Relaxed structures from a DFT study of these cases:
- an O vacancy with 2 N in place of 2 O beside it near the interface of amorphous Al2O3 on amorphous InGaZnO4
- an O vacancy near the interface of amorphous Al2O3 on amorphous InGaZnO4

They can include metastable forms and reference structures, such as a clean host or a free molecule. Learned potentials proposed many of the starting structures, and made any amorphous part.

A periodic cell (Al52Ga20In20N2O155Zn20, charge -2), relaxed in r2SCAN:
269
Lattice="11 0 0 0 11 0 0 0 25.6374" pbc="T T T"
O 7.593 9.48 0.204
O 0.299 9.91 0.22
Ga 8.267 3.739 0.311
In 2.574 3.93 0.482
Zn 6.909 0.241 0.63
O 5.693 7.15 0.569
Zn 3.642 0.503 0.699
O 8.963 5.321 1.036
O 5.909 3.222 1.133
Ga 5.7 5.282 1.066
In 3.579 7.502 1.079
O 1.388 7.697 1.095
In 9.426 9.086 1.09
In 10.952 6.125 1.157
O 3.844 5.374 1.276
O 3.352 9.736 1.54
O 3.112 2.195 1.595
O 9.064 2.643 1.577
O 0.421 0.954 1.735
Zn 10.966 2.867 1.652
Zn 1.486 9.612 1.837
O 5.609 0.315 2.111
O 0.936 4.444 2.14
Ga 5.79 2.083 2.527
O 9.69 7.498 2.523
O 8.842 10.547 2.539
O 6.427 5.544 2.824
Zn 8.465 5.779 2.929
Ga 10.428 0.283 3.13
O 4.389 7.691 3.066
Ga 2.883 2.006 3.398
In 4.365 9.879 3.418
Zn 8.837 2.811 3.509
O 0.444 9.688 3.488
O 1.14 6.698 3.64
O 7.149 1.952 3.767
O 4.627 2.68 3.855
Ga 1.364 4.849 3.936
Zn 5.051 4.701 3.994
Ga 10.797 7.92 3.968
O 2.95 0.322 4.073
O 9.347 4.51 4.198
O 1.654 2.972 4.304
Zn 2.96 7.099 4.265
In 6.133 7.357 4.301
O 6.168 9.44 4.335
In 7.604 10.918 4.351
O 10.078 1.462 4.477
O 3.239 5.162 4.525
O 8.021 6.909 5.013
Zn 1.676 10.141 5.001
O 3.065 8.819 5.108
Ga 5.759 2.38 5.475
O 6.243 4.179 5.496
Zn 0.101 2.86 5.589
O 8.941 10.111 5.729
O 0.839 4.853 5.827
O 10.772 8.062 5.764
O 6.715 0.94 6.049
In 8.336 4.977 5.951
O 5.122 6.786 6.091
In 2.795 4.003 6.316
O 4.161 2.285 6.519
In 8.794 8.216 6.679
O 0.987 10.689 6.731
Zn 0.363 6.464 6.756
In 9.934 0.492 6.915
In 3.948 8.252 6.934
Zn 2.766 0.882 7.028
O 1.492 2.496 7.107
O 9.715 2.626 7.051
O 4.243 10.373 7.31
Zn 5.664 5.35 7.353
O 9.474 6.237 7.387
O 1.855 7.573 7.617
O 7.035 8.805 7.749
O 7.437 4.456 7.791
Ga 0.893 9.17 7.832
In 6.413 10.84 7.771
O 3.993 4.473 7.976
O 8.418 0.408 8.432
In 8.056 2.583 8.516
Ga 4.395 2.702 8.484
O 10.185 8.897 8.49
O 6.044 1.879 8.671
In 0.264 3.118 8.709
O 3.302 1.197 9.038
Zn 8.531 5.571 9.021
O 4.238 8.295 9.051
Ga 3.868 10.2 9.178
O 10.903 1.083 9.263
O 5.955 6.052 9.276
O 1.978 9.751 9.297
O 9.487 3.895 9.607
Zn 2.321 7.614 9.643
In 6.358 8.095 9.577
Zn 1.601 0.561 9.921
O 1.685 3.921 10
O 5.583 10.432 9.978
Ga 10.019 7.959 10.121
O 8.343 7.086 10.279
In 9.359 0.228 10.409
O 4.582 3.398 10.389
Ga 4.753 5.286 10.401
O 0.537 6.982 10.432
Zn 6.005 1.518 10.647
O 7.945 1.81 10.675
O 3.251 6.372 10.828
Ga 2.885 3.015 11.122
O 9.736 9.391 11.306
O 2.215 1.369 11.564
In 9.204 3.159 11.614
In 1.289 5.377 11.617
O 3.278 9.237 11.722
Zn 4.883 10.329 11.986
O 5.472 5.959 12.09
Zn 7.529 6.451 12.127
Ga 4.263 7.495 12.112
O 10.172 1.1 12.312
O 0.012 3.723 12.287
O 5.3 1.113 12.391
O 5.773 8.656 12.443
O 8.085 4.648 12.495
O 2.854 4.144 12.556
Ga 0.954 1.268 12.855
Ga 9.73 9.065 13.146
Ga 2.243 9.1 13.257
Zn 4.441 4.688 13.414
O 8.219 7.862 13.365
O 0.502 8.309 13.401
O 3.145 7.345 13.538
O 0.676 5.608 13.671
O 1.525 10.783 13.813
Ga 6.075 1.693 13.926
O 7.888 2.137 13.94
O 5.886 3.608 14.028
Al 0.039 4.028 14.073
Al 7.688 4.007 14.094
Ga 6.733 8.796 14.063
O 0.665 2.324 14.344
In 9.59 1.125 14.595
Al 0.651 7.027 14.61
N 9.387 10.107 14.629
O 6.534 10.495 14.772
O 9.415 3.917 14.853
O 7.373 5.526 15.105
O 3.048 9.239 15.101
O 4.068 5.672 15.293
Al 3.575 7.511 15.332
O 5.689 7.62 15.32
O 10.187 7.248 15.548
O 5.261 1.512 15.614
Al 1.861 10.438 15.56
O 2.965 3.379 15.755
Al 5.738 5.765 15.85
O 1.911 6.779 15.783
O 0.625 4.235 16.012
Al 2.386 5.049 16.028
Al 8.642 6.496 15.952
Al 9.806 8.994 15.988
Al 1.325 2.486 16.08
O 2.158 0.961 16.314
Al 5.934 0.074 16.358
O 8.162 8.216 16.388
O 0.467 9.623 16.377
Al 4.497 2.872 16.451
O 10.479 1.908 16.573
Al 9.801 3.636 16.649
O 5.652 4.174 16.819
O 5.33 9.561 16.915
Al 6.476 8.176 16.967
O 8.026 2.897 17.181
O 8.939 5.219 17.186
O 3.836 7.55 17.319
O 6.606 6.361 17.433
Al 7.24 4.477 17.556
O 2.465 5.141 17.821
O 2.686 10.172 17.786
Al 4.022 9.156 17.944
O 4.136 2.058 17.967
O 1.495 2.586 18.058
Al 0.951 9.588 18.086
N 6.416 0.481 18.223
Al 2.57 1.04 18.152
Al 7.849 1.524 18.185
Al 2.623 6.791 18.352
O 10.284 3.552 18.504
Al 10.874 1.827 18.621
O 1.341 7.954 18.591
O 10.169 9.123 18.607
Al 1.128 4.29 18.674
O 6.763 8.468 18.73
O 0.795 0.22 18.829
O 9.292 0.929 18.888
O 0.127 5.766 18.915
Al 9.45 5.07 19.225
Al 7.209 6.788 19.182
O 7.495 4.733 19.31
Al 10.675 7.46 19.309
Al 5.063 1.507 19.384
O 8.941 6.842 19.392
O 4.527 9.275 19.665
Al 6.366 9.978 19.65
Al 9.467 10.335 19.673
O 3.307 0.856 19.887
O 3.425 6.707 19.944
O 6.058 2.765 20.346
O 5.93 6.354 20.335
O 0.443 1.936 20.445
O 1.87 4.23 20.352
O 7.949 10.18 20.452
Al 0.95 0.214 20.721
O 5.614 0.351 20.722
Al 6.163 4.595 20.751
Al 4.843 7.73 20.769
O 2.014 9.743 20.824
O 9.784 4.695 20.944
Al 3.714 10.418 20.915
O 0.097 7.473 21.032
Al 2.949 5.452 21.066
O 10.404 10.418 21.112
Al 1.298 2.99 21.494
O 6.196 8.722 21.477
O 4.385 4.515 21.567
Al 6.612 1.627 21.769
Al 0.058 5.772 21.831
Al 1.652 8.168 21.782
O 3.588 8.26 21.999
Al 7.575 9.591 22.083
O 8.279 2.318 22.214
O 1.83 6.267 22.161
O 7.193 4.843 22.26
Al 8.873 4.19 22.386
O 1.022 0.473 22.528
O 2.701 2.449 22.492
O 0.45 3.98 22.644
O 3.887 10.932 22.684
O 6.949 0.08 22.92
Al 4.153 3.362 22.891
Al 10.601 10.249 22.889
O 5.63 2.416 23.043
O 9.045 9.073 22.959
O 9.769 5.938 23.082
Al 2.497 0.845 23.304
O 0.764 8.866 23.27
O 5.014 6.416 23.465
Al 4.144 7.887 23.62
Al 6.571 5.756 23.666
Al 5.346 10.797 23.692
Al 9.268 7.466 23.756
Al 8.739 1.737 23.851
O 10.009 0.527 24.168
O 9.319 3.531 24.17
O 7.564 7.163 24.156
O 5.356 9.107 24.235
Al 0.1 3.922 24.338
O 4.079 3.485 24.647
O 2.825 8.011 24.735
O 2.196 0.527 24.965
Al 5.733 2.652 24.966
O 6.688 4.586 25.026
Al 1.046 8.384 25.008
O 5.188 0.831 25.112
O 7.506 1.933 25.122
O 0.998 5.146 25.19
O 10.257 7.674 25.211
Al 6.574 8.226 25.188
O 0.589 2.559 25.331
Al 0.49 0.732 25.518

A periodic cell (Al52Ga20In20N2O155Zn20), relaxed in r2SCAN:
269
Lattice="11 0 0 0 11 0 0 0 25.6374" pbc="T T T"
O 7.586 9.476 0.239
Ga 8.283 3.72 0.314
O 0.257 9.904 0.25
In 2.559 3.942 0.513
Zn 6.899 0.231 0.667
Zn 3.536 0.521 0.663
O 5.702 7.182 0.663
Ga 5.69 5.296 1.088
O 8.975 5.301 1.066
In 10.949 6.123 1.143
In 3.571 7.51 1.098
O 1.38 7.708 1.129
In 9.412 9.076 1.095
O 5.855 3.211 1.188
O 3.835 5.382 1.32
O 3.07 2.181 1.624
O 9.048 2.639 1.628
O 3.346 9.789 1.582
Zn 10.955 2.869 1.651
O 0.378 0.948 1.756
Zn 1.471 9.637 1.838
O 0.921 4.448 2.164
O 5.791 0.265 2.314
O 9.67 7.498 2.532
Ga 5.819 2.079 2.575
O 8.821 10.535 2.569
O 6.414 5.548 2.865
Zn 8.46 5.772 2.928
O 4.346 7.701 3.095
Ga 10.396 0.278 3.15
Ga 2.874 1.997 3.425
Zn 8.857 2.822 3.544
O 0.433 9.697 3.501
In 4.326 9.88 3.462
O 1.116 6.697 3.684
O 7.159 2.021 3.852
O 4.619 2.662 3.882
Ga 1.358 4.854 3.95
Zn 5.025 4.675 3.984
Ga 10.78 7.935 3.958
O 2.93 0.331 4.14
O 9.345 4.525 4.235
O 1.659 2.984 4.335
Zn 2.928 7.104 4.292
In 6.085 7.33 4.306
In 7.473 10.9 4.267
O 10.102 1.438 4.542
O 3.231 5.166 4.54
O 6.072 9.403 4.47
O 7.978 6.92 5.016
Zn 1.633 10.15 5.032
O 3.015 8.823 5.135
Ga 5.764 2.386 5.501
O 6.203 4.2 5.526
Zn 0.125 2.88 5.618
O 8.845 10.092 5.652
O 10.728 8.089 5.751
O 0.847 4.86 5.862
In 8.298 5.006 5.945
O 6.692 0.915 6.053
O 5.096 6.791 6.116
In 2.802 3.992 6.315
O 4.163 2.286 6.54
Zn 0.343 6.498 6.721
In 8.767 8.228 6.663
O 0.91 10.708 6.748
In 9.846 0.501 6.756
In 3.956 8.296 6.928
Zn 2.786 0.871 7.072
O 1.51 2.488 7.133
O 9.737 2.615 7.061
Zn 5.641 5.341 7.37
O 9.455 6.257 7.36
O 4.205 10.381 7.365
O 1.82 7.607 7.601
O 7.454 4.456 7.779
O 7.041 8.797 7.768
In 6.406 10.836 7.782
Ga 0.875 9.21 7.87
O 3.966 4.475 7.987
O 8.456 0.424 8.404
In 8.08 2.591 8.51
Ga 4.386 2.707 8.497
O 10.166 8.909 8.487
O 6.067 1.938 8.647
In 0.268 3.107 8.714
Zn 8.528 5.589 9.007
O 4.232 8.268 9.024
O 3.325 1.197 9.071
O 5.954 6.002 9.291
O 1.973 9.745 9.332
Ga 3.889 10.155 9.287
O 10.939 1.143 9.39
O 9.497 3.919 9.594
Zn 2.325 7.535 9.564
In 6.356 8.051 9.571
Zn 1.642 0.561 9.938
O 5.673 10.468 9.874
O 1.646 3.971 10
Ga 10.015 7.973 10.111
O 8.377 7.093 10.238
In 9.385 0.258 10.412
O 4.538 3.391 10.397
Ga 4.751 5.255 10.424
O 0.536 7.007 10.434
Zn 6.004 1.471 10.567
O 7.979 1.821 10.671
O 3.236 6.378 10.828
Ga 2.842 3.056 11.119
O 9.837 9.437 11.297
O 2.202 1.412 11.571
In 9.161 3.243 11.603
In 1.22 5.392 11.62
O 3.527 9.366 11.638
O 6.035 8.275 11.651
Ga 4.344 7.471 12.002
O 5.383 5.828 12.149
Zn 7.434 6.591 12.149
Zn 5.398 10.116 12.067
O 5.363 1.039 12.29
O 10.986 3.692 12.319
O 10.159 1.002 12.439
O 8.058 4.732 12.486
O 2.756 4.162 12.579
Ga 0.944 1.336 12.845
Ga 9.94 9.127 13.138
Ga 2.359 9.208 13.053
O 8.444 7.913 13.307
Zn 4.357 4.682 13.443
O 0.637 8.389 13.437
O 3.327 7.631 13.537
O 0.541 5.707 13.649
O 1.617 10.793 13.748
Ga 6.023 1.807 13.782
O 7.853 2.137 13.914
O 5.865 3.636 14.026
Al 7.684 4.048 14.079
Al 0.048 4.066 14.11
O 6.155 10.087 14.095
O 0.683 2.334 14.354
Ga 7.616 9.084 14.472
In 9.58 1.186 14.624
Al 0.645 7.087 14.666
N 9.306 10.063 14.759
O 9.404 3.88 14.862
O 7.383 5.573 15.05
O 3.45 9.582 15.149
O 4.056 5.664 15.246
O 5.075 1.283 15.338
Al 3.728 7.559 15.336
O 5.598 7.549 15.434
Al 5.003 10.496 15.365
Al 1.957 10.521 15.482
O 2.014 6.893 15.713
O 10.207 7.302 15.696
O 3.014 3.389 15.759
Al 5.741 5.735 15.832
O 0.688 4.295 15.941
Al 2.447 5.087 16.021
Al 8.634 6.473 15.968
Al 1.367 2.538 16.077
O 8.038 8.244 16.24
O 2.192 1.001 16.3
Al 9.912 9.025 16.289
O 0.643 9.627 16.275
Al 4.541 2.729 16.367
O 10.499 1.917 16.535
Al 9.726 3.583 16.68
O 5.681 4.093 16.727
O 5.495 9.723 16.843
Al 6.377 8.145 16.98
O 8.01 2.839 17.214
O 8.903 5.176 17.174
O 6.618 6.31 17.442
O 3.888 7.707 17.368
Al 7.201 4.418 17.598
O 2.468 5.241 17.805
O 2.814 10.241 17.8
O 4.196 2.038 17.938
O 1.508 2.619 18.034
Al 4.221 9.318 17.991
Al 1.111 9.639 18.007
Al 2.631 1.097 18.162
Al 7.787 1.409 18.168
O 10.083 9.146 18.273
Al 2.679 6.888 18.365
O 10.281 3.543 18.488
N 6.398 0.497 18.605
Al 10.88 1.82 18.614
O 1.318 7.999 18.553
Al 1.149 4.327 18.657
O 6.681 8.457 18.73
O 0.834 0.212 18.782
O 9.317 0.866 18.783
O 0.102 5.766 18.86
Al 9.429 5.068 19.209
Al 7.179 6.775 19.189
Al 10.679 7.448 19.238
O 7.477 4.735 19.337
O 8.93 6.876 19.31
Al 5.088 1.524 19.446
Al 9.453 10.291 19.583
O 4.552 9.331 19.743
Al 6.382 10.017 19.763
O 3.301 0.927 19.918
O 3.41 6.741 19.968
O 1.856 4.249 20.348
O 0.444 1.918 20.412
O 5.917 6.37 20.376
O 5.955 2.827 20.464
O 8.006 10.095 20.498
Al 0.977 0.195 20.681
Al 6.124 4.62 20.826
Al 4.84 7.766 20.806
O 2.08 9.765 20.845
O 5.535 0.367 20.948
O 9.751 4.736 20.932
O 0.103 7.495 20.963
O 10.461 10.311 20.994
Al 3.761 10.517 20.975
Al 2.921 5.479 21.092
Al 1.273 2.99 21.479
O 6.198 8.739 21.544
O 4.343 4.575 21.667
Al 6.563 1.672 21.817
Al 0.024 5.802 21.81
Al 1.665 8.178 21.776
O 3.582 8.203 22.048
Al 7.585 9.601 22.144
O 8.246 2.336 22.226
O 1.776 6.274 22.17
O 7.181 4.855 22.315
Al 8.868 4.188 22.395
O 0.965 0.473 22.494
O 2.659 2.455 22.518
O 0.381 3.951 22.628
Al 10.594 10.227 22.83
O 3.832 10.921 22.789
Al 4.115 3.363 22.94
O 7.007 0.104 23.026
O 9.068 9.07 22.977
O 5.594 2.406 23.136
O 9.766 5.951 23.085
Al 2.424 0.843 23.311
O 0.762 8.863 23.267
O 5.022 6.434 23.622
Al 6.577 5.758 23.73
Al 4.143 7.904 23.668
Al 5.343 10.826 23.734
Al 8.663 1.684 23.849
Al 9.268 7.466 23.778
O 9.979 0.512 24.159
O 9.284 3.527 24.194
O 7.575 7.167 24.211
Al 0.073 3.905 24.333
O 5.353 9.129 24.279
O 4.041 3.469 24.703
O 2.818 8.046 24.782
O 2.106 0.518 24.967
Al 5.7 2.645 25.034
Al 1.035 8.396 25.015
O 6.678 4.596 25.105
O 5.179 0.811 25.217
O 7.487 1.94 25.178
O 0.988 5.122 25.196
O 10.264 7.661 25.232
Al 6.558 8.225 25.221
O 0.536 2.552 25.354
Al 0.404 0.728 25.515

A periodic cell (Al52Ga20In20N2O155Zn20), relaxed in r2SCAN:
269
Lattice="11 0 0 0 11 0 0 0 25.6374" pbc="T T T"
O 7.596 9.479 0.236
Ga 8.328 3.741 0.308
O 0.296 9.915 0.251
In 2.596 3.943 0.495
Zn 6.97 0.247 0.699
Zn 3.571 0.531 0.672
O 5.743 7.19 0.73
Ga 5.715 5.295 1.087
O 8.998 5.315 1.102
In 3.599 7.505 1.09
In 9.431 9.091 1.052
O 5.859 3.22 1.19
In 10.972 6.138 1.171
O 1.407 7.718 1.158
O 3.859 5.375 1.337
O 3.096 2.192 1.641
O 9.105 2.651 1.611
Zn 0.008 2.887 1.637
O 3.363 9.812 1.604
O 0.429 0.965 1.745
Zn 1.487 9.65 1.843
O 0.951 4.461 2.186
O 5.843 0.279 2.374
O 9.651 7.544 2.53
O 8.798 10.609 2.458
Ga 5.809 2.113 2.586
O 6.405 5.535 2.884
Zn 8.455 5.823 2.943
Ga 10.37 0.309 3.081
O 4.296 7.689 3.108
Ga 2.844 2.013 3.43
Zn 8.856 2.884 3.498
O 0.404 9.733 3.489
In 4.283 9.874 3.494
O 1.05 6.7 3.713
O 7.169 2.096 3.841
O 4.592 2.676 3.897
Zn 4.973 4.691 3.956
Ga 1.346 4.86 3.974
Ga 10.747 7.983 3.954
In 7.371 10.918 4.124
O 2.921 0.358 4.169
O 9.363 4.553 4.252
Zn 2.863 7.116 4.272
In 6.028 7.313 4.303
O 1.649 2.997 4.373
O 10.121 1.478 4.484
O 6.025 9.38 4.484
O 3.204 5.185 4.586
O 7.938 6.908 4.973
Zn 1.599 10.198 5.022
O 2.945 8.834 5.123
O 8.785 10.075 5.448
Ga 5.693 2.424 5.507
O 6.137 4.234 5.539
Zn 0.123 2.954 5.644
O 10.676 8.133 5.753
O 6.55 0.888 5.939
O 0.848 4.891 5.903
In 8.255 5.005 5.927
O 5.051 6.808 6.141
In 2.793 4.042 6.395
In 9.776 0.551 6.463
O 4.133 2.333 6.621
In 8.689 8.255 6.566
Zn 0.274 6.523 6.708
O 0.83 10.753 6.722
In 3.856 8.289 6.921
O 9.72 2.635 7.024
Zn 2.729 0.898 7.114
O 1.497 2.524 7.187
O 9.391 6.296 7.342
Zn 5.619 5.352 7.367
O 4.106 10.373 7.359
O 1.729 7.649 7.587
In 6.278 10.809 7.649
O 7.004 8.802 7.698
O 7.417 4.443 7.759
Ga 0.794 9.26 7.843
O 8.373 0.435 8.084
O 3.958 4.497 8.111
In 8.049 2.573 8.456
O 10.061 9.004 8.478
Ga 4.35 2.666 8.597
O 6.047 1.903 8.679
In 0.21 3.081 8.751
Zn 8.502 5.567 8.976
O 4.163 8.258 9.012
O 3.291 1.119 9.126
O 5.91 6.009 9.301
O 1.897 9.719 9.342
Ga 3.849 10.139 9.325
O 10.915 1.158 9.486
In 6.292 8.081 9.51
O 9.404 3.881 9.597
Zn 2.212 7.569 9.556
O 5.717 10.363 9.772
In 9.323 10.951 9.868
Zn 1.593 0.509 10.034
O 1.568 3.955 10.048
Ga 9.962 7.913 10.059
Ga 4.543 5.226 10.243
O 8.309 7.087 10.188
O 0.437 6.908 10.334
O 4.407 3.36 10.432
Zn 6.123 1.248 10.537
O 8.113 1.574 10.566
O 3.115 6.391 10.783
O 9.975 9.459 11.097
Ga 2.737 3.051 11.211
O 2.106 1.398 11.643
In 9.046 3.124 11.598
In 1.097 5.378 11.632
O 6.061 8.152 11.635
O 3.605 9.375 11.65
Zn 7.15 6.341 11.834
Ga 4.308 7.413 11.938
O 5.237 5.714 12.021
Zn 5.499 9.993 12.225
O 5.437 0.955 12.251
O 10.859 3.617 12.34
O 8.051 4.75 12.421
O 2.652 4.197 12.641
Ga 10.254 9.567 12.93
O 10.376 0.431 13.082
Ga 1.089 1.21 13.11
Ga 2.534 9.227 13.18
O 0.735 8.527 13.447
Zn 4.318 4.668 13.469
O 3.427 7.605 13.53
O 7.931 2.179 13.633
O 0.372 5.784 13.627
O 8.767 8.851 13.597
Ga 6.068 1.814 13.719
O 1.947 10.819 13.937
O 5.899 3.644 13.995
Al 7.717 4.09 14.045
Al 0.064 4.08 14.105
O 6.156 10.136 14.153
O 0.815 2.43 14.391
Al 0.567 7.182 14.675
Ga 7.779 9.669 14.842
In 9.541 1.376 14.871
O 9.436 3.759 14.86
O 7.466 5.615 15.008
O 3.52 9.492 15.215
O 5.131 1.319 15.309
O 4.107 5.65 15.27
Al 3.779 7.53 15.351
Al 5.009 10.527 15.419
O 5.609 7.53 15.481
O 2.018 6.902 15.628
Al 2.075 10.475 15.713
O 3.067 3.438 15.79
Al 5.822 5.739 15.848
O 10.194 7.428 15.793
O 0.705 4.353 15.947
Al 2.461 5.131 16.033
Al 1.455 2.579 16.127
Al 8.615 6.545 16.069
N 8.732 10.799 16.066
O 2.311 1.052 16.349
O 8.048 8.3 16.306
O 0.572 9.722 16.341
Al 4.602 2.754 16.357
O 10.702 1.995 16.62
Al 9.801 9.177 16.564
Al 9.864 3.627 16.711
O 5.797 4.076 16.704
O 5.49 9.729 16.889
Al 6.387 8.15 16.984
O 8.166 2.718 17.066
O 8.96 5.146 17.16
O 6.742 6.326 17.402
O 3.901 7.669 17.404
Al 8.033 0.982 17.591
Al 7.333 4.231 17.588
O 2.803 10.194 17.71
O 2.477 5.268 17.815
O 4.299 2.054 17.924
Al 4.212 9.279 18.015
O 1.608 2.66 18.103
Al 1.092 9.648 18.079
Al 2.71 1.145 18.198
Al 2.701 6.885 18.424
O 10.136 9.146 18.434
N 6.575 0.538 18.511
O 10.353 3.568 18.533
Al 10.932 1.829 18.635
O 1.351 8.008 18.599
Al 1.202 4.34 18.716
O 6.708 8.442 18.738
O 0.94 0.24 18.837
O 9.402 0.842 18.758
O 0.156 5.777 18.945
Al 9.475 5.057 19.247
Al 7.218 6.745 19.151
O 7.536 4.683 19.311
O 8.964 6.853 19.311
Al 10.706 7.455 19.299
Al 5.27 1.526 19.368
Al 6.469 10.084 19.621
Al 9.461 10.349 19.665
O 4.617 9.322 19.756
O 3.439 0.911 19.875
O 3.452 6.742 20.008
O 5.961 6.343 20.341
O 1.923 4.264 20.393
O 0.494 1.932 20.453
O 5.989 2.823 20.488
O 8.008 10.006 20.517
Al 1.008 0.21 20.727
Al 6.172 4.606 20.815
Al 4.909 7.758 20.834
O 5.656 0.337 20.892
O 2.137 9.795 20.874
O 9.781 4.74 20.974
O 0.125 7.518 21.019
Al 3.85 10.537 20.96
Al 2.97 5.496 21.146
O 10.479 10.355 21.056
Al 1.33 3.004 21.506
O 4.4 4.597 21.708
O 6.211 8.607 21.74
Al 6.614 1.659 21.806
Al 0.061 5.808 21.844
Al 1.709 8.193 21.804
O 3.609 8.188 22.065
O 1.807 6.288 22.207
Al 7.585 9.557 22.167
O 8.284 2.335 22.251
O 7.209 4.86 22.326
Al 8.889 4.182 22.413
O 1.007 0.475 22.542
O 2.718 2.442 22.519
O 0.445 3.969 22.652
O 3.916 10.939 22.778
Al 4.174 3.347 22.936
Al 10.62 10.23 22.869
O 7.046 0.09 23.045
O 9.095 9.071 23.009
O 5.643 2.381 23.147
O 9.805 5.943 23.127
Al 2.49 0.833 23.312
O 0.8 8.876 23.293
Al 6.605 5.764 23.738
O 5.044 6.436 23.726
Al 4.181 7.917 23.68
Al 9.293 7.464 23.794
Al 5.396 10.824 23.77
Al 8.688 1.675 23.865
O 10.013 0.519 24.192
O 9.325 3.529 24.214
Al 0.11 3.93 24.343
O 7.608 7.157 24.252
O 5.347 9.143 24.355
O 4.084 3.462 24.702
O 2.844 8.043 24.797
O 2.164 0.52 24.972
Al 5.738 2.638 25.04
Al 1.068 8.398 25.027
O 6.721 4.597 25.118
O 7.524 1.945 25.201
O 1.014 5.141 25.226
O 10.299 7.663 25.246
Al 6.569 8.214 25.242
O 5.226 0.812 25.256
O 0.604 2.571 25.35
Al 0.456 0.741 25.501
